Relaxed structures: P63/mmc Ti2GaC(10-10) on Cmcm TaB(010)

1 cell of Ti2GaC(10-10) on 4 of TaB(010), with [1-210] along [001]; the film is strained by +2.8% and −1.7% in the plane and −0.2% along its normal. The learned potential PET-MAD placed the film on the substrate, for up to three pairs of terminations. DFT then relaxed up to 6 Å on each side of the interface, with the rest of the substrate held and the rest of the film rigid, and the same atoms of each slab alone.

The interface (24 B, 10 C, 10 Ga, 24 Ta and 20 Ti atoms), relaxed in r2SCAN+rVV10:
88
Lattice="3.1503 0 0 0 13.0914 0 0 0 38.4" pbc="T T F"
Ta 0.785 -0.001 6.571
Ta 0.785 3.272 6.571
Ta 0.785 6.545 6.571
Ta 0.785 9.818 6.571
B 2.361 1.633 7.328
B 2.361 4.906 7.328
B 2.361 8.179 7.328
B 2.361 11.451 7.328
B 0.786 1.635 8.305
B 0.786 4.908 8.305
B 0.786 8.18 8.305
B 0.786 11.453 8.305
Ta 2.364 3.271 9.065
Ta 2.364 6.544 9.065
Ta 2.364 9.816 9.065
Ta 2.364 13.089 9.065
Ta 0.788 1.637 10.871
Ta 0.788 4.91 10.871
Ta 0.788 8.183 10.871
Ta 0.788 11.456 10.871
B 2.363 0 11.599
B 2.363 3.273 11.599
B 2.363 6.546 11.599
B 2.363 9.819 11.599
B 0.788 0 12.644
B 0.788 3.273 12.644
B 0.788 6.546 12.644
B 0.788 9.819 12.644
Ta 2.363 1.648 13.373
Ta 2.363 4.898 13.373
Ta 2.363 8.174 13.374
Ta 2.363 11.463 13.374
Ta 0.788 0.056 15.199
Ta 0.788 3.273 15.235
Ta 0.788 6.49 15.199
Ta 0.788 9.819 15.161
B 2.363 8.143 15.9
B 2.363 11.495 15.9
B 2.363 1.695 16.003
B 2.363 4.851 16.003
B 0.788 8.147 16.947
B 0.788 11.491 16.947
B 0.788 1.675 16.979
B 0.788 4.872 16.979
Ta 2.363 9.819 17.625
Ta 2.363 0.05 17.742
Ta 2.363 6.496 17.742
Ta 2.364 3.273 17.91
Ti 0.788 8.077 19.356
Ti 0.788 11.562 19.356
C 2.364 6.719 19.895
C 2.363 12.92 19.894
Ga 2.363 9.82 20.279
Ti 0.788 1.103 20.467
Ti 0.789 5.445 20.468
Ga 2.363 3.274 21.095
Ti 2.364 7.555 21.781
Ti 2.363 12.084 21.781
Ga 0.788 9.82 22.102
C 0.787 0.185 22.504
C 0.79 6.363 22.505
Ti 2.362 1.238 23.409
Ti 2.365 5.312 23.411
Ga 2.363 9.82 24.052
Ga 0.789 3.274 24.3
Ti 0.791 7.673 24.315
Ti 0.786 11.967 24.314
C 2.361 0.003 25.194
C 2.366 6.546 25.197
Ti 0.785 1.128 26.075
Ti 0.792 5.42 26.077
Ga 0.788 9.82 26.09
Ti 2.365 7.677 26.94
Ti 2.362 11.963 26.939
Ga 2.362 3.273 26.974
C 0.791 6.569 27.832
C 0.787 13.073 27.831
Ti 2.361 1.119 28.702
Ti 2.366 5.429 28.701
Ga 2.363 9.82 28.704
Ga 0.788 3.274 29.48
Ti 0.789 7.705 29.572
Ti 0.788 11.935 29.568
C 2.365 6.608 30.532
C 2.362 13.029 30.53
Ti 0.787 1.123 31.2
Ti 0.791 5.421 31.197
Ga 2.366 3.27 31.927

The strained slab of P63/mmc Ti2GaC(10-10) alone (10 C, 10 Ga and 20 Ti atoms), relaxed in r2SCAN+rVV10:
40
Lattice="3.1503 0 0 0 13.0914 0 0 0 26.88" pbc="T T F"
Ga 2.365 9.824 6.828
Ti 0.79 7.648 7.412
Ti 0.789 12 7.412
C 2.364 0.094 8.093
C 2.365 6.462 8.094
Ti 0.789 1.163 9.066
Ti 0.79 5.394 9.068
Ga 0.789 9.824 9.146
Ti 2.365 7.671 9.907
Ti 2.364 11.976 9.905
Ga 2.365 3.278 9.995
C 0.788 0.014 10.799
C 0.791 6.543 10.801
Ti 2.363 1.129 11.678
Ti 2.366 5.427 11.679
Ga 2.365 9.824 11.679
Ga 0.79 3.278 12.546
Ti 0.792 7.677 12.56
Ti 0.787 11.971 12.559
C 2.362 0.007 13.44
C 2.367 6.55 13.442
Ti 0.786 1.132 14.321
Ti 0.793 5.424 14.323
Ga 0.789 9.824 14.336
Ga 2.363 3.276 15.22
Ti 2.366 7.68 15.185
Ti 2.363 11.967 15.185
C 0.792 6.573 16.078
C 0.788 13.077 16.076
Ti 2.362 1.123 16.947
Ti 2.367 5.433 16.946
Ga 2.364 9.824 16.949
Ga 0.789 3.277 17.726
Ti 0.79 7.708 17.818
Ti 0.789 11.938 17.814
C 2.366 6.612 18.778
C 2.363 13.033 18.776
Ti 0.788 1.127 19.446
Ti 0.792 5.425 19.442
Ga 2.367 3.274 20.173

The interface (24 B, 10 C, 10 Ga, 24 Ta and 20 Ti atoms), relaxed in r2SCAN+rVV10:
88
Lattice="3.1503 0 0 0 13.0914 0 0 0 40.32" pbc="T T F"
B 0.791 -0.001 7.251
B 0.791 3.272 7.251
B 0.791 6.545 7.251
B 0.791 9.818 7.251
Ta 2.366 1.635 7.627
Ta 2.366 4.908 7.627
Ta 2.366 8.181 7.627
Ta 2.366 11.454 7.627
Ta 0.788 -0.001 9.531
Ta 0.788 3.272 9.531
Ta 0.788 6.545 9.531
Ta 0.788 9.817 9.531
B 2.363 1.635 10.209
B 2.363 4.908 10.209
B 2.363 8.181 10.209
B 2.363 11.454 10.209
B 0.787 1.636 11.292
B 0.787 4.909 11.292
B 0.787 8.182 11.292
B 0.787 11.455 11.292
Ta 2.363 0 12.011
Ta 2.363 3.273 12.011
Ta 2.363 6.546 12.011
Ta 2.363 9.819 12.011
Ta 0.788 1.593 13.82
Ta 0.788 4.909 13.801
Ta 0.788 8.226 13.82
Ta 0.788 11.455 13.846
B 2.363 3.248 14.534
B 2.363 6.571 14.533
B 2.363 9.88 14.596
B 2.363 13.031 14.596
B 0.788 3.245 15.604
B 0.788 6.574 15.604
B 0.788 9.869 15.596
B 0.788 13.041 15.595
Ta 2.363 1.587 16.315
Ta 2.363 4.91 16.291
Ta 2.363 8.232 16.315
Ta 2.363 11.455 16.541
Ta 0.789 3.299 18.085
Ta 0.788 6.521 18.085
B 2.364 1.686 18.501
B 2.364 8.134 18.5
B 2.364 4.91 18.776
B 2.364 11.456 19.044
Ta 0.789 0.164 19.065
Ta 0.788 9.657 19.063
Ti 2.364 2.581 20.41
Ga 0.789 4.911 20.363
Ti 2.364 7.242 20.41
C 0.789 1.257 21.081
C 0.789 8.567 21.08
Ti 2.365 0.263 22.04
Ti 2.364 9.563 22.038
Ga 2.364 4.913 22.482
Ti 0.79 2.634 22.843
Ti 0.788 7.192 22.843
Ga 0.789 11.459 23.147
C 2.365 1.551 23.759
C 2.363 8.275 23.757
Ti 0.79 0.502 24.701
Ga 0.789 4.913 24.688
Ti 0.788 9.324 24.7
Ti 2.366 2.766 25.542
Ti 2.362 7.06 25.541
Ga 2.364 11.459 25.527
C 0.792 1.639 26.423
C 0.786 8.187 26.421
Ti 2.367 0.513 27.304
Ga 2.364 4.913 27.317
Ti 2.361 9.313 27.302
Ti 0.791 2.77 28.167
Ti 0.787 7.056 28.166
Ga 0.788 11.457 28.201
C 2.367 1.662 29.059
C 2.362 8.166 29.058
Ti 0.791 0.522 29.928
Ga 0.788 4.913 29.931
Ti 0.787 9.303 29.929
Ga 2.364 11.458 30.707
Ti 2.365 2.797 30.799
Ti 2.363 7.027 30.795
C 0.79 1.701 31.759
C 0.787 8.122 31.757
Ti 2.366 0.514 32.424
Ti 2.363 9.308 32.427
Ga 0.791 11.455 33.154
